Relaxed structures from a DFT study of N on O's site next to a vacancy of O in La2O3 (P-3m1)

They can include metastable forms and reference structures, such as a clean host or a free molecule. Learned potentials proposed many of the starting structures, and made any amorphous part.

A periodic cell (La48NO70, charge +1), relaxed in HSE06:
119
Lattice="0 13.5758 0 11.757 -6.7879 0 0 -6.7879 -12.2783" pbc="T T T"
O 5.905 -7.941 -11.389
O 9.796 -7.873 -11.377
O 3.969 -4.522 -11.379
O 7.832 -4.534 -11.41
O 5.853 -1.153 -11.389
O 9.736 -1.174 -11.412
O 1.962 -1.085 -11.376
O 0 2.295 -11.377
O 3.926 2.254 -11.41
O 7.789 2.266 -11.38
O 2.022 5.614 -11.412
La 7.868 -9.066 -10.729
La 5.893 -5.677 -10.737
La 9.799 -5.619 -10.739
La 3.89 -2.278 -10.729
La 7.807 -2.287 -10.743
La 5.865 1.111 -10.737
La 1.959 1.169 -10.739
La 3.951 4.501 -10.743
La 0 4.621 -10.726
La 2.046 -5.75 -10.614
La 0 -2.132 -10.611
La 9.712 1.038 -10.614
O 9.94 -10.23 -9.376
O 1.818 -3.442 -9.376
N 0 6.996 -9.425
O 3.898 -6.772 -9.253
O 0 -0.057 -9.275
O 7.86 0.016 -9.253
O 7.828 -6.792 -9.182
O 5.886 -3.412 -9.174
O 9.756 -3.397 -9.179
O 3.931 -0.004 -9.182
O 2.001 3.39 -9.179
O 5.874 3.376 -9.174
La 9.803 -7.906 -7.677
La 3.966 -4.549 -7.654
La 7.837 -4.508 -7.704
La 1.955 -1.118 -7.677
La 5.833 -1.144 -7.675
La 9.764 -1.129 -7.68
La 7.792 2.239 -7.654
La 0.001 2.31 -7.706
La 3.921 2.28 -7.704
La 5.925 5.644 -7.675
La 1.994 5.659 -7.68
La 0 8.996 -7.719
O 9.821 -5.659 -7.062
O 1.937 1.129 -7.062
O 0 4.562 -7.074
O 5.882 -5.673 -7.011
O 0.001 -2.266 -7.049
O 3.883 -2.294 -7.043
O 7.8 -2.239 -7.022
O 5.876 1.115 -7.011
O 9.753 1.14 -7.01
O 3.958 4.549 -7.022
O 7.875 4.494 -7.043
O 2.004 7.928 -7.011
O 9.804 -7.92 -5.266
O 7.848 -4.514 -5.271
O 1.954 -1.133 -5.267
O 9.782 -1.132 -5.254
O 0.001 2.291 -5.253
O 3.91 2.274 -5.271
O 1.976 5.656 -5.254
O 3.947 -4.529 -5.214
O 5.825 -1.13 -5.213
O 7.811 2.259 -5.213
O 5.933 5.657 -5.212
O 0 9.003 -5.184
La 9.787 -5.661 -4.638
La 5.911 -5.647 -4.563
La 0.001 -2.295 -4.597
La 3.885 -2.277 -4.564
La 7.811 -2.253 -4.577
La 1.971 1.127 -4.638
La 5.846 1.141 -4.563
La 9.772 1.121 -4.577
La 3.947 4.535 -4.577
La 7.874 4.511 -4.564
La 0.001 4.568 -4.63
La 1.986 7.909 -4.577
O 5.925 -3.406 -3.065
O 9.827 -3.4 -3.051
O 0.001 0.046 -3.081
O 7.837 -0.025 -3.067
O 1.932 3.388 -3.051
O 5.832 3.382 -3.065
O 9.795 3.422 -3.088
O 3.921 6.763 -3.067
O 1.963 10.21 -3.088
O 3.801 0.07 -3.034
O 0.001 6.623 -3.003
O 7.957 6.857 -3.034
La 0.001 2.259 -1.834
La 7.827 2.252 -1.56
La 3.931 9.04 -1.56
La 7.884 -4.54 -1.508
La 5.913 -1.152 -1.545
La 9.841 -1.158 -1.516
La 1.965 -1.089 -1.529
La 3.874 2.248 -1.508
La 1.917 5.63 -1.516
La 5.845 5.636 -1.545
La 9.793 5.699 -1.529
La 0 9.089 -1.534
O 3.938 -2.265 -0.929
O 7.87 -2.271 -0.878
O 5.867 1.112 -0.91
O 9.812 1.139 -0.915
O 3.888 4.517 -0.878
O 7.82 4.523 -0.929
O 1.946 7.927 -0.915
O 5.891 7.9 -0.91
O 0 11.351 -0.902
O 9.956 -5.571 -0.739
O 1.802 1.217 -0.738
O 0.001 4.331 -0.704

A periodic cell (La48NO70, charge -1), relaxed in HSE06:
119
Lattice="0 13.5758 0 11.757 -6.7879 0 0 -6.7879 -12.2783" pbc="T T T"
O 9.809 -7.919 -11.387
O 0 -4.521 -11.389
O 7.839 -4.521 -11.389
O 11.744 -4.534 -11.376
O 1.956 -1.127 -11.377
O 5.883 -1.127 -11.376
O 9.787 -1.131 -11.387
O 7.852 2.254 -11.376
O 5.93 -7.904 -11.31
O 3.919 -4.495 -11.347
O 3.919 2.224 -11.325
O 1.909 5.672 -11.311
La 3.919 4.528 -10.791
La 7.866 -9.064 -10.712
La 9.785 -5.666 -10.727
La 1.959 -5.641 -10.714
La 5.879 -5.641 -10.713
La 0.006 -2.261 -10.725
La 7.832 -2.261 -10.725
La 11.73 -2.276 -10.712
La 3.919 -2.235 -10.701
La 1.942 1.132 -10.719
La 5.896 1.132 -10.719
La 9.811 1.122 -10.727
O 9.809 -10.178 -9.208
O 7.88 -6.76 -9.198
O 11.748 -6.803 -9.21
O 3.919 -6.725 -9.193
O 1.94 -3.38 -9.204
O 5.898 -3.38 -9.204
O 9.787 -3.389 -9.208
O 3.919 -0.045 -9.176
O 7.848 -0.015 -9.209
O 11.716 0.028 -9.198
O 1.903 3.362 -9.189
O 5.935 3.362 -9.189
La 9.812 -7.906 -7.687
La 3.919 -4.555 -7.696
La 7.848 -4.525 -7.687
La 11.755 -4.508 -7.71
La 1.969 -1.142 -7.68
La 5.87 -1.142 -7.68
La 9.784 -1.118 -7.687
La 3.919 2.26 -7.713
La 7.84 2.28 -7.711
La 11.748 2.263 -7.687
La 1.956 5.653 -7.714
La 5.882 5.653 -7.714
O 11.75 -2.245 -7.051
O 1.949 1.131 -7.054
O 5.889 1.13 -7.055
O 3.919 4.523 -7.069
O 7.846 4.543 -7.051
O 5.889 -5.662 -7.042
O 9.808 -5.654 -7.033
O 0.01 -2.26 -7.016
O 3.919 -2.295 -7.026
O 7.829 -2.26 -7.016
O 9.787 1.134 -7.033
O 1.949 7.914 -7.042
O 9.801 -7.917 -5.251
O 7.846 -4.53 -5.261
O 11.741 -4.493 -5.273
O 9.794 -1.129 -5.251
O 3.919 2.252 -5.278
O 7.854 2.295 -5.273
O 11.749 2.258 -5.261
O 1.957 5.646 -5.28
O 5.882 5.646 -5.28
O 3.919 -4.57 -5.247
O 1.983 -1.126 -5.235
O 5.856 -1.126 -5.235
La 5.893 -5.667 -4.588
La 9.808 -5.654 -4.588
La 0.013 -2.268 -4.58
La 3.919 -2.322 -4.59
La 7.825 -2.268 -4.58
La 11.753 -2.246 -4.598
La 9.787 1.133 -4.588
La 1.922 1.159 -4.632
La 5.916 1.159 -4.632
La 3.919 4.528 -4.601
La 7.843 4.542 -4.598
La 1.946 7.91 -4.588
O 11.695 -6.743 -3.107
O 5.951 -3.456 -3.121
O 9.801 -3.39 -3.072
O 7.9 0.045 -3.107
O 1.953 3.419 -3.074
O 5.885 3.419 -3.073
O 9.793 3.399 -3.073
O 3.919 6.701 -3.101
O 0.011 6.781 -3.078
O 7.827 6.781 -3.078
O 1.888 10.119 -3.121
La 7.841 -4.53 -1.55
La 9.807 -1.135 -1.555
La 0.009 2.258 -1.553
La 7.829 2.258 -1.553
La 11.754 2.258 -1.55
La 1.965 5.667 -1.551
La 5.873 5.667 -1.551
La 9.788 5.653 -1.555
La 1.951 -1.161 -1.481
La 5.888 -1.161 -1.481
La 3.919 2.311 -1.499
La 3.919 9.093 -1.518
O 9.804 -5.662 -0.893
O 7.876 -2.284 -0.875
N 3.919 -2.249 -0.886
O 1.975 1.144 -0.868
O 5.864 1.144 -0.868
O 9.791 1.126 -0.894
O 0.007 4.525 -0.895
O 7.831 4.525 -0.895
O 11.719 4.504 -0.876
O 3.919 4.558 -0.861
O 1.95 7.921 -0.881
O 5.889 7.922 -0.88

A periodic cell (La48NO70, charge +1), relaxed in DD-r2SCAN (22.5% exact exchange):
119
Lattice="0 13.59 0 11.7693 -6.795 0 0 -6.795 -12.2225" pbc="T T T"
O 7.84 -4.537 -11.353
O 9.745 -1.171 -11.356
O 3.929 2.258 -11.353
O 2.024 5.624 -11.356
O 5.909 -7.945 -11.333
O 9.81 -7.885 -11.317
O 3.97 -4.526 -11.322
O 1.959 -1.09 -11.317
O 5.86 -1.15 -11.333
O 0 2.296 -11.321
O 7.799 2.269 -11.322
La 7.871 -9.072 -10.67
La 5.899 -5.679 -10.682
La 9.809 -5.625 -10.683
La 3.898 -2.277 -10.67
La 7.815 -2.288 -10.688
La 5.87 1.116 -10.682
La 1.96 1.17 -10.683
La 3.955 4.507 -10.688
La 0 4.62 -10.671
La 2.046 -5.753 -10.566
La 0 -2.139 -10.56
La 9.723 1.042 -10.566
N 0 7.008 -9.377
O 9.937 -10.237 -9.315
O 1.831 -3.442 -9.315
O 3.906 -6.782 -9.203
O 0 -0.049 -9.228
O 7.863 0.013 -9.203
O 7.837 -6.795 -9.144
O 5.89 -3.412 -9.139
O 9.773 -3.397 -9.143
O 3.932 0 -9.144
O 1.996 3.398 -9.143
O 5.88 3.383 -9.139
La 7.843 -4.514 -7.673
La 9.776 -1.127 -7.651
La 0 2.309 -7.679
La 3.926 2.281 -7.673
La 1.993 5.668 -7.651
La 0 9.01 -7.674
La 9.811 -7.916 -7.65
La 3.963 -4.549 -7.625
La 1.958 -1.121 -7.65
La 5.847 -1.141 -7.645
La 7.806 2.246 -7.625
La 5.922 5.654 -7.645
O 5.885 -5.674 -6.984
O 9.829 -5.663 -7.035
O 0 -2.263 -7.018
O 3.892 -2.291 -7.014
O 7.812 -2.243 -6.995
O 1.94 1.132 -7.035
O 5.884 1.121 -6.984
O 9.763 1.142 -6.975
O 7.877 4.504 -7.014
O 0 4.564 -7.044
O 3.957 4.552 -6.995
O 2.006 7.937 -6.975
O 9.809 -7.928 -5.239
O 3.949 -4.53 -5.181
O 7.854 -4.521 -5.244
O 1.96 -1.133 -5.239
O 5.838 -1.129 -5.185
O 9.795 -1.131 -5.226
O 0 2.291 -5.214
O 3.915 2.274 -5.245
O 7.82 2.265 -5.18
O 1.974 5.664 -5.226
O 5.931 5.666 -5.185
O 0 9.018 -5.15
La 9.793 -5.668 -4.615
La 0 -2.288 -4.567
La 7.824 -2.257 -4.55
La 1.976 1.127 -4.615
La 3.945 4.538 -4.55
La 0 4.574 -4.607
La 5.914 -5.652 -4.536
La 3.894 -2.275 -4.536
La 5.855 1.143 -4.536
La 9.784 1.123 -4.544
La 7.875 4.52 -4.536
La 1.985 7.918 -4.544
O 0 0.029 -3.07
O 9.806 3.43 -3.062
O 1.963 10.225 -3.062
O 5.933 -3.407 -3.048
O 9.824 -3.397 -3.042
O 7.851 -0.026 -3.049
O 3.817 0.065 -3.023
O 1.945 3.398 -3.042
O 5.836 3.388 -3.048
O 0 6.645 -2.992
O 3.918 6.769 -3.049
O 7.952 6.86 -3.023
La 0 2.261 -1.838
La 7.837 2.257 -1.558
La 3.932 9.052 -1.558
La 7.889 -4.54 -1.507
La 9.846 -1.158 -1.513
La 1.965 -1.095 -1.528
La 5.916 -1.15 -1.544
La 3.88 2.255 -1.507
La 1.923 5.637 -1.513
La 5.853 5.645 -1.544
La 9.804 5.7 -1.528
La 0 9.097 -1.535
O 3.942 -2.266 -0.928
O 7.875 -2.27 -0.875
O 5.872 1.117 -0.91
O 9.82 1.137 -0.913
O 3.894 4.525 -0.874
O 7.827 4.529 -0.928
O 1.949 7.932 -0.913
O 5.897 7.912 -0.91
O 0 11.361 -0.897
O 9.969 -5.573 -0.744
O 1.8 1.222 -0.744
O 0 4.33 -0.706

A periodic cell (La48NO70, charge -1), relaxed in DD-r2SCAN (22.5% exact exchange):
119
Lattice="0 13.59 0 11.7693 -6.795 0 0 -6.795 -12.2225" pbc="T T T"
O 11.768 -11.323 -11.329
O 5.938 -7.914 -11.25
O 9.819 -7.929 -11.328
O 3.923 -4.502 -11.287
O 7.847 -4.528 -11.329
O 11.756 -4.541 -11.315
O 1.958 -1.131 -11.317
O 5.888 -1.131 -11.317
O 9.796 -1.134 -11.328
O 3.923 2.223 -11.265
O 7.859 2.254 -11.315
O 1.908 5.676 -11.251
La 7.872 -9.074 -10.654
La 1.96 -5.651 -10.656
La 5.885 -5.651 -10.656
La 9.796 -5.673 -10.669
La 0.006 -2.266 -10.667
La 7.84 -2.266 -10.667
La 11.743 -2.279 -10.654
La 1.946 1.131 -10.661
La 5.9 1.131 -10.661
La 9.819 1.122 -10.669
La 3.923 4.531 -10.73
La 3.923 -2.241 -10.644
O 9.82 -10.191 -9.161
O 7.886 -6.772 -9.153
O 11.758 -6.811 -9.162
O 3.923 -6.743 -9.151
O 1.944 -3.386 -9.157
O 5.902 -3.386 -9.157
O 9.795 -3.396 -9.161
O 7.857 -0.016 -9.162
O 11.729 0.023 -9.153
O 3.923 -0.043 -9.133
O 1.911 3.367 -9.147
O 5.935 3.367 -9.147
La 9.821 -7.917 -7.654
La 3.923 -4.558 -7.664
La 7.854 -4.531 -7.654
La 11.765 -4.517 -7.677
La 9.794 -1.122 -7.654
La 3.923 2.262 -7.683
La 7.85 2.278 -7.677
La 11.761 2.264 -7.654
La 1.959 5.656 -7.684
La 5.887 5.656 -7.684
La 1.969 -1.144 -7.647
La 5.877 -1.144 -7.647
O 5.893 -5.67 -7.012
O 9.816 -5.662 -7.001
O 0.009 -2.264 -6.985
O 3.923 -2.297 -6.996
O 7.837 -2.264 -6.985
O 11.762 -2.251 -7.02
O 1.95 1.131 -7.025
O 5.896 1.131 -7.025
O 9.799 1.133 -7.001
O 3.923 4.526 -7.036
O 7.853 4.544 -7.02
O 1.953 7.92 -7.012
O 9.81 -7.927 -5.219
O 3.923 -4.574 -5.218
O 7.852 -4.536 -5.229
O 11.751 -4.501 -5.24
O 1.983 -1.129 -5.205
O 5.862 -1.129 -5.206
O 9.805 -1.132 -5.219
O 3.923 2.253 -5.25
O 7.864 2.294 -5.24
O 11.763 2.259 -5.229
O 1.959 5.65 -5.248
O 5.887 5.65 -5.248
La 5.896 -5.675 -4.56
La 9.815 -5.661 -4.558
La 3.923 -2.325 -4.558
La 11.765 -2.251 -4.569
La 9.8 1.134 -4.558
La 1.925 1.158 -4.601
La 5.921 1.158 -4.601
La 3.923 4.528 -4.574
La 7.85 4.544 -4.569
La 1.95 7.915 -4.56
La 0.013 -2.271 -4.55
La 7.833 -2.271 -4.55
O 11.714 -6.758 -3.086
O 5.952 -3.457 -3.101
O 9.811 -3.397 -3.056
O 7.901 0.037 -3.086
O 1.957 3.417 -3.058
O 5.889 3.417 -3.058
O 9.804 3.398 -3.056
O 3.923 6.716 -3.083
O 0.01 6.787 -3.06
O 7.836 6.787 -3.06
O 1.894 10.133 -3.101
La 7.849 -4.537 -1.544
La 1.951 -1.164 -1.479
La 5.895 -1.164 -1.479
La 9.817 -1.138 -1.55
La 0.01 2.258 -1.547
La 3.923 2.311 -1.495
La 7.836 2.258 -1.547
La 11.766 2.258 -1.544
La 1.967 5.672 -1.545
La 5.879 5.672 -1.545
La 9.798 5.657 -1.55
La 3.923 9.102 -1.516
O 9.814 -5.67 -0.89
N 3.923 -2.252 -0.884
O 7.885 -2.289 -0.872
O 1.976 1.144 -0.863
O 5.87 1.144 -0.863
O 9.801 1.125 -0.89
O 0.007 4.528 -0.892
O 7.838 4.528 -0.892
O 11.73 4.506 -0.872
O 3.923 4.561 -0.858
O 1.951 7.927 -0.877
O 5.895 7.927 -0.877

A periodic cell (La48NO70, charge +1), relaxed in r2SCAN:
119
Lattice="0 13.632 0 11.8057 -6.816 0 0 -6.816 -12.2535" pbc="T T T"
O 5.928 -7.97 -11.362
O 7.865 -4.551 -11.382
O 3.981 -4.54 -11.351
O 5.877 -1.154 -11.362
O 9.777 -1.174 -11.383
O 3.941 2.265 -11.382
O 7.824 2.276 -11.351
O 2.029 5.642 -11.383
O 9.841 -7.91 -11.346
O 1.965 -1.094 -11.346
O 0 2.304 -11.35
La 7.896 -9.101 -10.695
La 5.917 -5.697 -10.707
La 9.84 -5.643 -10.708
La 3.909 -2.285 -10.695
La 7.839 -2.294 -10.713
La 5.888 1.119 -10.707
La 1.966 1.173 -10.708
La 3.967 4.522 -10.713
La 0 4.634 -10.695
La 2.051 -5.766 -10.593
La 0 -2.149 -10.586
La 9.754 1.05 -10.593
N 0 7.031 -9.4
O 9.968 -10.268 -9.339
O 1.838 -3.452 -9.339
O 0 -0.05 -9.252
O 3.92 -6.803 -9.227
O 7.861 -6.817 -9.167
O 5.907 -3.423 -9.161
O 9.802 -3.408 -9.164
O 3.944 -0.001 -9.167
O 7.886 0.013 -9.227
O 2.004 3.408 -9.164
O 5.898 3.394 -9.161
La 9.841 -7.941 -7.671
La 7.867 -4.527 -7.695
La 1.964 -1.125 -7.67
La 5.863 -1.145 -7.667
La 9.805 -1.131 -7.672
La 0 2.316 -7.7
La 3.938 2.289 -7.695
La 2.001 5.685 -7.672
La 5.942 5.671 -7.667
La 0 9.038 -7.694
La 3.976 -4.563 -7.646
La 7.829 2.253 -7.646
O 9.86 -5.681 -7.053
O 1.946 1.135 -7.053
O 0 4.58 -7.065
O 5.904 -5.692 -7.001
O 0 -2.272 -7.035
O 3.903 -2.299 -7.032
O 7.835 -2.25 -7.013
O 5.902 1.124 -7.001
O 9.794 1.145 -6.993
O 7.903 4.517 -7.032
O 3.971 4.566 -7.013
O 2.012 7.961 -6.993
O 9.84 -7.952 -5.252
O 7.879 -4.535 -5.258
O 1.965 -1.136 -5.252
O 3.927 2.281 -5.258
O 3.961 -4.544 -5.194
O 5.854 -1.133 -5.198
O 9.824 -1.135 -5.24
O 0 2.299 -5.23
O 7.844 2.272 -5.194
O 1.981 5.681 -5.24
O 5.951 5.683 -5.198
O 0 9.045 -5.163
La 9.824 -5.686 -4.625
La 0 -2.296 -4.575
La 7.848 -2.264 -4.56
La 1.982 1.13 -4.625
La 9.814 1.127 -4.553
La 0 4.589 -4.617
La 3.958 4.552 -4.56
La 1.992 7.943 -4.553
La 5.933 -5.67 -4.545
La 3.905 -2.282 -4.545
La 5.873 1.146 -4.545
La 7.9 4.534 -4.545
O 5.952 -3.418 -3.056
O 0 0.028 -3.077
O 7.875 -0.026 -3.057
O 5.853 3.398 -3.056
O 9.836 3.441 -3.071
O 3.93 6.79 -3.057
O 1.969 10.257 -3.071
O 9.853 -3.407 -3.048
O 3.828 0.065 -3.03
O 1.952 3.409 -3.048
O 0 6.665 -2.999
O 7.977 6.881 -3.03
La 0 2.268 -1.844
La 7.861 2.265 -1.563
La 3.944 9.081 -1.563
La 7.914 -4.554 -1.514
La 5.934 -1.153 -1.55
La 9.877 -1.162 -1.519
La 1.97 -1.097 -1.533
La 3.892 2.262 -1.514
La 1.928 5.654 -1.519
La 5.871 5.663 -1.55
La 9.835 5.719 -1.533
La 0 9.125 -1.54
O 3.954 -2.273 -0.93
O 7.9 -2.277 -0.876
O 5.891 1.121 -0.913
O 9.851 1.141 -0.915
O 3.906 4.539 -0.876
O 7.852 4.543 -0.93
O 5.915 7.937 -0.913
O 1.955 7.957 -0.915
O 0 11.396 -0.899
O 10 -5.59 -0.747
O 1.806 1.226 -0.747
O 0 4.344 -0.709

A periodic cell (La48NO70, charge -1), relaxed in r2SCAN:
119
Lattice="0 13.632 0 11.8057 -6.816 0 0 -6.816 -12.2535" pbc="T T T"
O 9.85 -7.953 -11.355
O 0.001 -4.543 -11.359
O 7.869 -4.543 -11.359
O 9.826 -1.137 -11.355
O 5.956 -7.94 -11.287
O 11.792 -4.555 -11.342
O 3.935 -4.516 -11.32
O 1.964 -1.134 -11.345
O 5.906 -1.134 -11.345
O 3.935 2.231 -11.298
O 7.884 2.261 -11.342
O 1.914 5.692 -11.287
La 3.935 4.545 -10.76
La 7.897 -9.102 -10.68
La 1.968 -5.67 -10.686
La 5.902 -5.67 -10.686
La 9.825 -5.69 -10.694
La 0.007 -2.273 -10.691
La 7.863 -2.273 -10.691
La 11.779 -2.286 -10.68
La 3.935 -2.249 -10.668
La 1.952 1.136 -10.686
La 5.918 1.136 -10.686
La 9.851 1.126 -10.694
O 9.854 -10.222 -9.184
O 3.935 -6.766 -9.178
O 7.908 -6.794 -9.178
O 11.796 -6.832 -9.185
O 1.952 -3.396 -9.181
O 5.918 -3.396 -9.181
O 9.822 -3.406 -9.184
O 3.935 -0.04 -9.152
O 7.88 -0.016 -9.185
O 11.768 0.022 -9.178
O 1.919 3.379 -9.17
O 5.951 3.379 -9.17
La 9.852 -7.943 -7.676
La 3.935 -4.571 -7.686
La 7.877 -4.546 -7.676
La 11.801 -4.531 -7.698
La 1.977 -1.146 -7.664
La 5.893 -1.146 -7.664
La 9.823 -1.127 -7.675
La 3.935 2.269 -7.7
La 7.875 2.285 -7.698
La 11.799 2.27 -7.676
La 1.965 5.673 -7.706
La 5.905 5.673 -7.706
O 3.935 4.539 -7.052
O 5.911 -5.688 -7.031
O 9.846 -5.68 -7.02
O 0.011 -2.27 -7.001
O 3.935 -2.305 -7.01
O 7.859 -2.27 -7.001
O 11.798 -2.259 -7.039
O 1.956 1.136 -7.039
O 5.914 1.136 -7.039
O 9.83 1.136 -7.02
O 7.878 4.557 -7.039
O 1.96 7.944 -7.03
O 11.787 -4.516 -5.254
O 3.935 2.259 -5.253
O 7.888 2.3 -5.254
O 1.964 5.667 -5.262
O 5.906 5.667 -5.262
O 9.841 -7.952 -5.233
O 3.935 -4.588 -5.23
O 7.876 -4.551 -5.243
O 1.992 -1.13 -5.21
O 5.879 -1.13 -5.21
O 9.835 -1.136 -5.233
O 11.799 2.265 -5.243
La 5.914 -5.693 -4.57
La 9.844 -5.68 -4.568
La 0.013 -2.279 -4.559
La 3.935 -2.336 -4.562
La 7.857 -2.279 -4.559
La 11.801 -2.258 -4.579
La 9.832 1.136 -4.568
La 1.927 1.164 -4.607
La 5.943 1.164 -4.607
La 3.935 4.544 -4.584
La 7.875 4.558 -4.579
La 1.956 7.939 -4.57
O 11.748 -6.78 -3.093
O 5.972 -3.469 -3.108
O 9.842 -3.408 -3.063
O 7.928 0.036 -3.093
O 1.961 3.431 -3.065
O 5.909 3.431 -3.065
O 9.833 3.408 -3.063
O 3.935 6.739 -3.091
O 0.009 6.808 -3.068
O 7.861 6.808 -3.068
O 1.898 10.163 -3.108
La 9.848 -1.141 -1.555
La 0.009 2.266 -1.553
La 7.861 2.266 -1.553
La 1.972 5.69 -1.551
La 5.898 5.69 -1.551
La 9.828 5.675 -1.555
La 7.874 -4.551 -1.549
La 1.953 -1.169 -1.491
La 5.917 -1.169 -1.491
La 3.935 2.322 -1.506
La 11.802 2.265 -1.549
La 3.935 9.127 -1.522
O 9.845 -5.688 -0.891
N 3.935 -2.259 -0.895
O 7.911 -2.296 -0.874
O 1.984 1.146 -0.875
O 5.887 1.146 -0.875
O 9.831 1.129 -0.891
O 0.008 4.542 -0.893
O 7.863 4.542 -0.893
O 11.765 4.52 -0.874
O 3.935 4.576 -0.861
O 1.956 7.952 -0.879
O 5.914 7.951 -0.879
